Relaxed structures: Pnma LaAsTe(100) on Pmn21 Cu2HgSiS4(110)

3 cells of LaAsTe(100) on 2 of Cu2HgSiS4(110), with [001] along [1-10]; the film is strained by −0.4% and −4.1% in the plane and +2.1% along its normal. The learned potential PET-MAD placed the film on the substrate, for up to three pairs of terminations. DFT then relaxed up to 6 Å on each side of the interface, with the rest of the substrate held and the rest of the film rigid, and the same atoms of each slab alone.

The interface (36 As, 40 Cu, 20 Hg, 36 La, 80 S, 20 Si and 36 Te atoms), relaxed in r2SCAN+rVV10:
268
Lattice="0 9.9333 0 -12.498 0 0 0 0 61.44" pbc="T T F"
S -9.845 6.354 6.635
S -3.595 6.354 6.635
S -7.18 8.932 7.131
S -0.931 8.932 7.131
Hg -12.204 6.778 7.151
Hg -5.955 6.778 7.151
Cu -9.262 8.271 7.628
Cu -3.013 8.271 7.628
S -10.142 3.084 7.748
S -3.893 3.084 7.748
Si -9.404 4.982 8.23
Si -3.155 4.982 8.23
S -7.248 4.908 8.327
S -0.999 4.908 8.327
Cu -12.23 3.074 8.428
Cu -5.981 3.074 8.428
S -10.449 9.687 8.835
S -4.2 9.687 8.835
Si -6.325 9.505 9.001
Si -0.076 9.505 9.001
S -7.189 1.482 9.373
S -0.94 1.482 9.373
Cu -9.477 1.746 9.444
Cu -3.228 1.746 9.444
S -10.204 5.674 10.125
S -3.955 5.674 10.125
Cu -12.486 5.895 10.143
Cu -6.237 5.895 10.143
Hg -9.347 8.056 10.582
S -6.796 8.095 10.563
Hg -3.098 8.056 10.582
S -0.547 8.095 10.563
Hg -12.437 2.349 11.595
S -9.923 2.302 11.604
Hg -6.188 2.349 11.595
S -3.674 2.302 11.604
Cu -9.366 4.486 11.899
Cu -3.117 4.486 11.899
S -7.096 4.717 11.967
S -0.847 4.717 11.967
Cu -12.49 8.818 12.648
Cu -6.241 8.818 12.648
S -10.221 8.924 12.864
S -3.972 8.924 12.864
Si -9.398 0.942 13.173
Si -3.149 0.942 13.173
S -7.268 0.814 13.323
S -1.019 0.814 13.323
S -10.392 5.47 13.69
S -4.143 5.47 13.69
Si -6.273 5.343 13.841
Si -0.024 5.343 13.841
S -7.096 7.294 14.15
S -0.847 7.294 14.15
Cu -9.366 7.399 14.366
Cu -3.117 7.399 14.366
S -10.221 1.568 15.046
S -3.972 1.568 15.046
Cu -12.49 1.798 15.115
Cu -6.241 1.798 15.115
S -6.796 3.997 15.429
S -0.547 3.997 15.429
Hg -9.332 3.953 15.482
Hg -3.083 3.953 15.482
Hg -12.456 8.116 16.43
Hg -6.207 8.116 16.43
S -9.921 8.071 16.483
S -3.671 8.071 16.483
Cu -9.366 0.337 16.798
Cu -3.117 0.337 16.798
S -7.096 0.568 16.866
S -0.847 0.568 16.866
Cu -12.49 4.669 17.546
Cu -6.241 4.669 17.546
S -10.221 4.775 17.763
S -3.972 4.775 17.763
Si -9.398 6.726 18.072
Si -3.149 6.726 18.072
S -7.268 6.598 18.222
S -1.019 6.598 18.222
S -10.392 1.321 18.589
S -4.143 1.321 18.589
Si -6.273 1.194 18.74
Si -0.024 1.194 18.74
S -7.096 3.145 19.049
S -0.847 3.145 19.049
Cu -9.366 3.25 19.265
Cu -3.117 3.25 19.265
S -10.221 7.352 19.945
S -3.972 7.352 19.945
Cu -12.49 7.583 20.014
Cu -6.241 7.583 20.014
S -6.796 9.782 20.328
S -0.547 9.782 20.328
Hg -9.332 9.737 20.381
Hg -3.083 9.737 20.381
Hg -12.456 3.967 21.329
Hg -6.207 3.967 21.329
S -9.921 3.922 21.382
S -3.671 3.922 21.382
Cu -9.366 6.121 21.697
Cu -3.117 6.121 21.697
S -7.096 6.352 21.765
S -0.847 6.352 21.765
Cu -12.49 0.52 22.445
Cu -6.241 0.52 22.445
S -10.221 0.626 22.662
S -3.972 0.626 22.662
Si -9.398 2.577 22.971
Si -3.149 2.577 22.971
S -7.268 2.449 23.121
S -1.019 2.449 23.121
S -10.392 7.106 23.488
S -4.143 7.106 23.488
Si -6.273 6.978 23.638
Si -0.024 6.978 23.638
S -7.096 8.929 23.948
S -0.847 8.929 23.948
Cu -9.366 9.034 24.164
Cu -3.117 9.034 24.164
S -10.221 3.203 24.844
S -3.972 3.203 24.844
Cu -12.49 3.434 24.913
Cu -6.241 3.434 24.913
Hg -9.313 5.548 25.189
S -6.797 5.638 25.224
Hg -3.064 5.56 25.21
S -0.544 5.633 25.214
Hg -6.23 9.786 26.229
S -3.683 9.793 26.174
Hg -12.427 9.857 26.209
S -9.889 9.778 26.251
S -7.109 2.191 26.643
Cu -3.085 2.059 26.667
S -0.825 2.243 26.66
Cu -9.407 2.111 26.77
Cu -6.279 6.409 27.301
Cu -0.001 6.399 27.28
S -10.26 6.465 27.529
S -4.02 6.481 27.479
Si -3.167 8.463 27.746
Si -9.543 8.477 27.914
S -1.059 8.276 28.043
Cu -2.983 4.635 28.212
S -7.386 8.219 28.177
Cu -9.271 4.63 28.355
S -4.13 2.775 28.537
Si -6.301 2.791 28.566
Si -0.051 2.847 28.614
S -10.418 2.789 28.691
S -7.078 4.771 28.693
S -0.83 4.881 28.78
Cu -6.1 9.663 29.289
S -3.944 9.103 29.57
S -10.483 9.172 29.635
Cu -0.27 9.43 29.892
S -6.837 1.603 30.191
S -0.818 1.679 30.153
La -11.098 6.452 30.646
La -6.788 6.709 30.84
La -2.66 6.662 30.797
Hg -3.385 2.144 31.026
Hg -8.942 1.5 31.968
Te -8.922 4.654 32.109
Te -4.728 4.67 32.109
As -8.769 8.574 32.217
As -0.597 8.757 32.204
Te -0.61 4.807 32.371
As -4.912 8.643 32.414
As -10.948 7.799 33.358
As -2.747 7.789 33.531
Te -11.165 1.758 33.645
Te -2.688 1.691 33.656
As -6.87 7.78 33.761
Te -6.745 1.772 33.887
La -10.982 4.794 34.747
La -6.862 4.793 34.741
La -2.693 4.765 34.76
La -0.595 9.703 35.132
La -4.761 9.74 35.238
La -8.954 9.793 35.17
As -8.909 2.836 36.242
As -4.798 2.834 36.264
As -0.589 2.814 36.276
Te -8.939 6.709 36.272
Te -4.76 6.667 36.264
Te -0.595 6.671 36.259
As -11.017 3.618 37.65
As -6.851 3.618 37.65
As -2.685 3.618 37.65
Te -11.017 9.699 37.676
Te -6.851 9.699 37.676
Te -2.685 9.699 37.676
La -11.017 6.637 38.759
La -6.851 6.637 38.759
La -2.685 6.637 38.759
La -8.934 1.671 39.195
La -4.768 1.671 39.195
La -0.602 1.671 39.195
Te -8.934 4.732 40.279
Te -4.768 4.732 40.279
Te -0.602 4.732 40.279
As -8.933 8.587 40.303
As -4.767 8.587 40.303
As -0.601 8.587 40.303
Te -11.017 1.732 41.708
Te -6.851 1.732 41.708
Te -2.685 1.732 41.708
As -11.017 7.813 41.681
As -6.851 7.813 41.681
As -2.685 7.813 41.681
La -11.017 4.795 42.791
La -6.851 4.795 42.791
La -2.685 4.795 42.791
La -8.934 9.76 43.227
La -4.768 9.76 43.227
La -0.602 9.76 43.227
As -8.934 2.845 44.335
As -4.768 2.845 44.335
As -0.602 2.845 44.335
Te -8.934 6.698 44.311
Te -4.769 6.698 44.311
Te -0.602 6.698 44.311
As -11.017 3.618 45.713
As -6.851 3.618 45.713
As -2.685 3.618 45.713
Te -11.017 9.699 45.739
Te -6.851 9.699 45.739
Te -2.685 9.699 45.739
La -11.017 6.637 46.822
La -6.851 6.637 46.822
La -2.685 6.637 46.822
La -8.934 1.671 47.259
La -4.768 1.671 47.259
La -0.602 1.671 47.259
Te -8.934 4.732 48.342
Te -4.768 4.732 48.342
Te -0.602 4.732 48.342
As -8.933 8.587 48.366
As -4.767 8.587 48.366
As -0.601 8.587 48.366
As -11.03 7.776 49.709
As -6.864 7.776 49.709
As -2.698 7.776 49.709
Te -11.02 1.662 49.823
Te -6.854 1.662 49.823
Te -2.688 1.662 49.823
La -11.014 4.816 50.831
La -6.848 4.816 50.831
La -2.682 4.816 50.831
La -8.943 9.594 51.278
La -4.777 9.594 51.278
La -0.611 9.594 51.278
As -8.939 2.821 52.322
As -4.773 2.821 52.322
As -0.607 2.821 52.322
Te -8.929 6.63 52.304
Te -4.763 6.63 52.304
Te -0.597 6.63 52.304
As -11.025 3.598 53.715
As -6.859 3.598 53.715
As -2.693 3.598 53.715
Te -11.023 9.451 54.027
Te -6.857 9.451 54.027
Te -2.691 9.451 54.027
La -8.938 1.627 54.856
La -4.772 1.627 54.856
La -0.606 1.627 54.856

The strained slab of Pnma LaAsTe(100) alone (36 As, 36 La and 36 Te atoms), relaxed in r2SCAN+rVV10:
108
Lattice="0 9.9333 0 -12.498 0 0 0 0 38.4" pbc="T T F"
La -11.017 6.626 7.334
La -6.851 6.626 7.334
La -2.685 6.626 7.334
Te -8.934 4.554 8.239
Te -4.768 4.554 8.239
Te -0.602 4.554 8.239
As -8.934 8.634 8.519
As -4.768 8.633 8.519
As -0.602 8.633 8.519
Te -11.017 1.7 9.912
Te -6.851 1.7 9.912
Te -2.685 1.7 9.913
As -11.017 7.817 9.921
As -6.851 7.817 9.921
As -2.685 7.817 9.921
La -11.017 4.671 10.927
La -6.851 4.672 10.927
La -2.685 4.672 10.927
La -8.934 9.837 11.393
La -4.768 9.836 11.393
La -0.602 9.837 11.393
Te -8.934 6.68 12.361
Te -4.768 6.679 12.361
Te -0.602 6.679 12.361
As -8.934 2.842 12.455
As -4.768 2.841 12.455
As -0.602 2.842 12.455
As -11.017 3.639 13.84
As -6.851 3.639 13.84
As -2.685 3.639 13.84
Te -11.017 9.72 13.866
Te -6.851 9.72 13.866
Te -2.685 9.72 13.866
La -11.017 6.658 14.95
La -6.851 6.658 14.95
La -2.685 6.658 14.95
La -8.934 1.692 15.386
La -4.768 1.692 15.386
La -0.601 1.692 15.386
Te -8.934 4.753 16.47
Te -4.768 4.753 16.47
Te -0.602 4.753 16.47
As -8.933 8.608 16.494
As -4.767 8.608 16.494
As -0.601 8.608 16.494
Te -11.017 1.753 17.898
Te -6.851 1.753 17.898
Te -2.685 1.753 17.898
As -11.017 7.834 17.872
As -6.851 7.834 17.872
As -2.685 7.834 17.872
La -11.017 4.816 18.981
La -6.851 4.816 18.981
La -2.685 4.816 18.981
La -8.934 9.781 19.418
La -4.768 9.781 19.418
La -0.602 9.781 19.418
As -8.934 2.866 20.526
As -4.768 2.866 20.526
As -0.602 2.866 20.526
Te -8.934 6.719 20.502
Te -4.768 6.719 20.502
Te -0.602 6.719 20.502
As -11.017 3.639 21.904
As -6.851 3.639 21.904
As -2.685 3.639 21.904
Te -11.017 9.72 21.93
Te -6.851 9.72 21.93
Te -2.685 9.72 21.93
La -11.017 6.658 23.013
La -6.851 6.658 23.013
La -2.685 6.658 23.013
La -8.934 1.692 23.45
La -4.768 1.692 23.45
La -0.601 1.692 23.45
Te -8.934 4.753 24.533
Te -4.768 4.753 24.533
Te -0.602 4.753 24.533
As -8.933 8.608 24.557
As -4.767 8.608 24.557
As -0.601 8.608 24.557
As -11.03 7.797 25.9
As -6.864 7.797 25.9
As -2.698 7.797 25.9
Te -11.02 1.683 26.014
Te -6.854 1.683 26.014
Te -2.688 1.683 26.014
La -11.014 4.837 27.022
La -6.848 4.837 27.022
La -2.682 4.837 27.022
La -8.943 9.615 27.469
La -4.777 9.615 27.469
La -0.611 9.615 27.469
As -8.939 2.841 28.512
As -4.773 2.841 28.512
As -0.607 2.841 28.512
Te -8.929 6.651 28.494
Te -4.763 6.651 28.494
Te -0.597 6.651 28.494
As -11.025 3.619 29.906
As -6.859 3.619 29.906
As -2.693 3.619 29.906
Te -11.023 9.472 30.218
Te -6.857 9.472 30.218
Te -2.691 9.472 30.218
La -8.938 1.648 31.046
La -4.772 1.648 31.046
La -0.606 1.648 31.046
